Relaxed structures: P21/m In6S7(001) on Fd-3m C(111)

2 cells of In6S7(001) on 12 of C(111), with [010] along [01-1]; the film is strained by −2.9% and −4.5% in the plane and +4.2% along its normal. The learned potential PET-MAD placed the film on the substrate, for up to three pairs of terminations. DFT then relaxed up to 6 Å on each side of the interface, with the rest of the substrate held and the rest of the film rigid, and the same atoms of each slab alone.

The interface (168 C, 12 H, 48 In and 56 S atoms), relaxed in r2SCAN+rVV10:
284
Lattice="-3.7747 -6.5379 0 7.5494 -4.3586 0 0 0 64" pbc="T T F"
H 1.26 -7.991 6.739
H 3.776 -7.991 6.739
H -2.515 -5.812 6.739
H 0.002 -5.812 6.739
H 2.518 -5.812 6.739
H 5.035 -5.812 6.739
H -1.257 -3.633 6.739
H 1.26 -3.632 6.739
H 3.776 -3.632 6.739
H 6.293 -3.633 6.739
H 0.002 -1.453 6.739
H 2.518 -1.453 6.739
C 1.259 -7.991 7.839
C 3.775 -7.991 7.839
C -2.516 -5.812 7.839
C 0 -5.812 7.839
C 2.517 -5.812 7.839
C 5.033 -5.812 7.839
C -1.258 -3.633 7.839
C 1.259 -3.633 7.839
C 3.775 -3.633 7.839
C 6.292 -3.633 7.839
C 0 -1.453 7.839
C 2.517 -1.453 7.839
C 3.775 -9.444 8.323
C 0.001 -7.265 8.323
C 2.517 -7.265 8.323
C 5.034 -7.265 8.323
C -1.258 -5.086 8.323
C 1.259 -5.086 8.323
C 3.775 -5.086 8.323
C 6.292 -5.086 8.323
C 0.001 -2.906 8.323
C 2.517 -2.906 8.323
C 5.034 -2.906 8.323
C 1.259 -0.727 8.323
C 3.775 -9.444 9.865
C 0 -7.265 9.865
C 2.517 -7.265 9.865
C 5.033 -7.265 9.865
C -1.258 -5.085 9.865
C 1.258 -5.085 9.865
C 3.775 -5.085 9.865
C 6.291 -5.085 9.865
C 0 -2.906 9.865
C 2.517 -2.906 9.865
C 5.033 -2.906 9.865
C 1.258 -0.727 9.865
C 2.517 -8.718 10.378
C -1.258 -6.538 10.378
C 1.259 -6.538 10.378
C 3.775 -6.538 10.378
C -2.516 -4.359 10.378
C 0 -4.359 10.378
C 2.517 -4.359 10.378
C 5.033 -4.359 10.378
C -1.258 -2.18 10.378
C 1.259 -2.18 10.378
C 3.775 -2.18 10.378
C 0 -0.001 10.378
C 2.516 -8.717 11.915
C -1.258 -6.538 11.915
C 1.258 -6.538 11.915
C 3.775 -6.538 11.915
C -2.516 -4.359 11.915
C 0 -4.359 11.915
C 2.517 -4.359 11.915
C 5.033 -4.359 11.915
C -1.258 -2.179 11.915
C 1.258 -2.179 11.915
C 3.775 -2.179 11.915
C 0 0 11.915
C 1.258 -7.991 12.429
C 3.775 -7.991 12.429
C -2.516 -5.811 12.429
C 0 -5.811 12.429
C 2.517 -5.811 12.429
C 5.033 -5.811 12.429
C -1.258 -3.632 12.429
C 1.258 -3.632 12.429
C 3.775 -3.632 12.429
C 6.291 -3.632 12.429
C 0 -1.453 12.429
C 2.516 -1.453 12.429
C 1.258 -7.991 13.97
C 3.775 -7.991 13.97
C -2.516 -5.811 13.97
C 0 -5.811 13.97
C 2.517 -5.811 13.97
C 5.033 -5.811 13.97
C -1.258 -3.632 13.97
C 1.258 -3.632 13.97
C 3.775 -3.632 13.97
C 6.291 -3.632 13.97
C 0 -1.453 13.97
C 2.516 -1.453 13.97
C 3.775 -9.444 14.484
C 0 -7.264 14.484
C 2.516 -7.264 14.484
C 5.033 -7.264 14.484
C -1.258 -5.085 14.484
C 1.258 -5.085 14.484
C 3.775 -5.085 14.484
C 6.291 -5.085 14.484
C 0 -2.906 14.484
C 2.516 -2.906 14.484
C 5.033 -2.906 14.484
C 1.258 -0.726 14.484
C 3.775 -9.444 16.025
C 0 -7.264 16.025
C 2.516 -7.264 16.025
C 5.033 -7.264 16.025
C -1.258 -5.085 16.025
C 1.258 -5.085 16.025
C 3.775 -5.085 16.025
C 6.291 -5.085 16.025
C 0 -2.906 16.025
C 2.516 -2.906 16.025
C 5.033 -2.906 16.025
C 1.258 -0.726 16.025
C 2.516 -8.717 16.538
C -1.258 -6.538 16.538
C 1.258 -6.538 16.538
C 3.775 -6.538 16.538
C -2.516 -4.359 16.538
C 0 -4.359 16.538
C 2.517 -4.359 16.538
C 5.033 -4.359 16.538
C -1.258 -2.179 16.538
C 1.258 -2.179 16.538
C 3.775 -2.179 16.538
C 0 0 16.538
C 0.004 -8.716 18.102
C 2.523 -8.722 18.089
C -1.264 -6.54 18.084
C 1.257 -6.534 18.119
C 3.785 -6.54 18.088
C -2.515 -4.357 18.067
C -0.003 -4.353 18.084
C 2.517 -4.36 18.101
C 5.043 -4.362 18.098
C -1.253 -2.172 18.085
C 1.259 -2.181 18.089
C 0.003 -0.009 18.085
C 2.528 -10.176 18.595
C 1.27 -7.998 18.569
C 3.779 -7.992 18.573
C -2.524 -5.814 18.573
C -0.021 -5.799 18.578
C 2.532 -5.815 18.569
C 5.042 -5.813 18.599
C -1.258 -3.619 18.571
C 1.256 -3.632 18.592
C 3.78 -3.635 18.562
C 0.007 -1.457 18.622
C 2.515 -1.453 18.592
C 3.773 -7.987 20.127
C -2.515 -5.799 20.117
C -1.272 -3.642 20.116
C 2.532 -10.165 20.214
C -1.228 -7.999 20.184
C 5.037 -5.825 20.217
C 1.276 -3.651 20.185
C -0.001 -1.454 20.217
C 1.268 -7.991 20.343
C 0.014 -5.82 20.332
C 2.518 -5.817 20.343
C 3.778 -3.635 20.32
C 1.273 -9.451 20.527
C 2.529 -7.27 20.531
C -1.257 -5.087 20.481
C 3.788 -5.096 20.528
C 3.794 -9.417 20.628
C 0.015 -7.27 20.598
C 5.02 -7.292 20.632
C 1.268 -5.092 20.598
C 2.52 -2.909 20.569
C -2.482 -7.25 20.66
C 6.293 -5.084 20.702
C -0.001 -2.944 20.663
S -2.319 -6.958 22.465
S -0.168 -3.23 22.469
In 4.648 -8.496 22.652
In 6.357 -5.124 22.983
S 2.259 -9.227 23.585
S 4.086 -6.062 23.585
In -1.318 -7.323 24.818
In 0.647 -3.917 24.822
S -1.677 -4.846 25.024
S 0.122 -1.525 25.415
In 0.965 -8.588 25.577
In 2.884 -5.265 25.577
In 3.77 -10.079 27.15
S 2.42 -7.212 27.125
In 5.589 -6.924 27.155
S 4.391 -3.991 27.162
S -1.143 -7.342 28.352
S 0.744 -4.073 28.352
In 1.062 -6.436 29.229
In 2.95 -3.167 29.229
S 4.863 -8.615 29.486
S 6.75 -5.346 29.486
S 1.378 -8.786 30.522
In -2.379 -6.605 30.464
S 3.265 -5.517 30.522
In -0.491 -3.336 30.464
S -0.079 -5.794 31.597
S 1.808 -2.525 31.597
In 3.679 -7.976 31.654
In 5.566 -4.707 31.654
S 3.986 -10.324 32.632
S 5.874 -7.055 32.632
In 0.236 -8.148 32.887
In 2.124 -4.879 32.887
S 2.44 -7.24 33.764
S 4.328 -3.971 33.764
S -1.074 -7.387 35.031
In -2.325 -4.487 34.984
S 0.813 -4.118 35.031
In -0.438 -1.218 34.984
In 0.626 -6.188 36.463
In 2.513 -2.919 36.463
S 2.985 -9.721 36.802
S 4.872 -6.452 36.802
In 2.7 -7.367 37.764
In 4.588 -4.098 37.764
S -1.002 -5.247 38.261
S 0.885 -1.978 38.261
In -3.352 -6.072 39.008
In -1.465 -2.804 39.008
S 0.418 -8.253 39.739
S 2.305 -4.984 39.739
S 3.821 -8.028 39.925
S 5.708 -4.759 39.925
In 0.044 -5.85 40.655
In 1.931 -2.581 40.655
S -2.309 -6.675 41.405
S -0.422 -3.406 41.405
In 1.544 -8.911 41.897
In 3.432 -5.642 41.897
S 1.254 -6.556 42.86
S 3.141 -3.287 42.86
In 3.613 -10.096 43.204
In 5.5 -6.827 43.204
S -2.237 -4.534 44.633
S -0.349 -1.264 44.633
In -0.984 -7.435 44.674
In 0.904 -4.166 44.674
S 1.794 -9.037 45.896
S 3.681 -5.768 45.896
In 3.999 -8.131 46.772
In 5.887 -4.862 46.772
S 0.251 -5.952 47.03
S 2.138 -2.683 47.03
In 0.558 -8.3 48.007
In 2.445 -5.032 48.007
S -3.234 -6.123 48.066
S -1.347 -2.854 48.066
S 2.858 -7.49 49.14
S 4.745 -4.221 49.14
In -0.934 -5.313 49.198
In 0.954 -2.044 49.198
S -0.626 -7.661 50.176
S 1.261 -4.392 50.176
In 3.173 -9.844 50.431
In 5.061 -6.575 50.431
S -2.172 -4.578 51.308
S -0.285 -1.308 51.308
In 0.799 -6.306 52.334
In 2.686 -3.037 52.334
S 1.938 -9.137 52.701
S 3.825 -5.868 52.701
S -1.524 -7.139 54.032
S 0.363 -3.87 54.032
In 3.558 -7.893 54.195
In 5.445 -4.624 54.195
In -1.753 -4.826 55.069
In 0.135 -1.557 55.069
S 2.112 -7.057 56.062
S 3.999 -3.788 56.062
In -0.333 -7.823 56.211
In 1.554 -4.554 56.211
S -0.682 -5.443 57.237
S 1.205 -2.174 57.237

The strained slab of P21/m In6S7(001) alone (48 In and 56 S atoms), relaxed in r2SCAN+rVV10:
104
Lattice="-3.7747 -6.5379 0 7.5494 -4.3586 0 0 0 48" pbc="T T F"
S -2.52 -6.545 6.54
S -0.633 -3.276 6.54
In 4.704 -8.536 7.583
In 6.591 -5.267 7.583
S 2.27 -9.31 7.809
S 4.157 -6.041 7.809
In -1.428 -7.175 8.702
In 0.459 -3.906 8.702
In 0.799 -8.461 9.649
In 2.686 -5.192 9.649
S -1.647 -4.87 9.758
S 0.241 -1.601 9.758
S 2.384 -7.198 11.165
S 4.272 -3.929 11.165
In 3.576 -10.053 11.431
In 5.463 -6.784 11.431
S -1.053 -7.401 12.526
S 0.834 -4.132 12.526
In 1.152 -6.495 13.402
In 3.04 -3.226 13.402
S 4.953 -8.674 13.659
S 6.84 -5.405 13.659
In -2.289 -6.664 14.637
In -0.402 -3.395 14.637
S 1.468 -8.845 14.695
S 3.355 -5.576 14.695
In 3.769 -8.035 15.827
S 0.011 -5.853 15.77
In 5.656 -4.766 15.827
S 1.898 -2.584 15.77
S -3.473 -6.024 16.806
S -1.586 -2.755 16.806
In 0.326 -8.207 17.06
In 2.214 -4.938 17.06
S 2.53 -7.299 17.938
S 4.418 -4.03 17.938
S -0.984 -7.446 19.204
In -2.235 -4.545 19.157
S 0.903 -4.177 19.204
In -0.348 -1.277 19.157
In 0.716 -6.247 20.636
In 2.603 -2.978 20.636
S 3.075 -9.78 20.976
S 4.962 -6.511 20.976
In 2.79 -7.426 21.938
In 4.678 -4.157 21.938
S -0.912 -5.306 22.434
S 0.975 -2.037 22.434
In -3.262 -6.131 23.181
In -1.375 -2.862 23.181
S 0.508 -8.312 23.913
S 2.395 -5.043 23.913
S 3.911 -8.087 24.098
S 5.798 -4.818 24.098
In 0.134 -5.909 24.828
In 2.021 -2.64 24.828
S -2.219 -6.734 25.578
S -0.332 -3.465 25.578
In 1.634 -8.97 26.071
In 3.522 -5.701 26.071
S 1.343 -6.615 27.033
S 3.231 -3.346 27.033
In 3.703 -10.155 27.378
In 5.59 -6.886 27.378
In -0.894 -7.493 28.847
S -2.147 -4.592 28.806
In 0.993 -4.224 28.847
S -0.26 -1.323 28.806
S 1.884 -9.096 30.069
S 3.771 -5.827 30.069
In 4.089 -8.19 30.945
In 5.977 -4.921 30.945
S 0.341 -6.011 31.203
S 2.228 -2.742 31.203
In 0.648 -8.359 32.181
S -3.145 -6.182 32.239
In 2.535 -5.09 32.181
S -1.257 -2.913 32.239
S 2.948 -7.549 33.314
S 4.835 -4.28 33.314
In -0.844 -5.372 33.371
In 1.043 -2.103 33.371
S -0.536 -7.72 34.349
S 1.351 -4.451 34.349
In 3.263 -9.903 34.604
In 5.151 -6.634 34.604
S -2.082 -4.636 35.481
S -0.195 -1.367 35.481
In 0.888 -6.364 36.507
In 2.776 -3.095 36.507
S 2.028 -9.196 36.874
S 3.915 -5.927 36.874
S -1.434 -7.198 38.205
S 0.453 -3.929 38.205
In 3.648 -7.952 38.368
In 5.535 -4.683 38.368
In -1.663 -4.885 39.242
In 0.225 -1.616 39.242
S 2.201 -7.116 40.235
S 4.089 -3.847 40.235
In -0.243 -7.882 40.384
In 1.644 -4.613 40.384
S -0.592 -5.502 41.41
S 1.295 -2.232 41.41
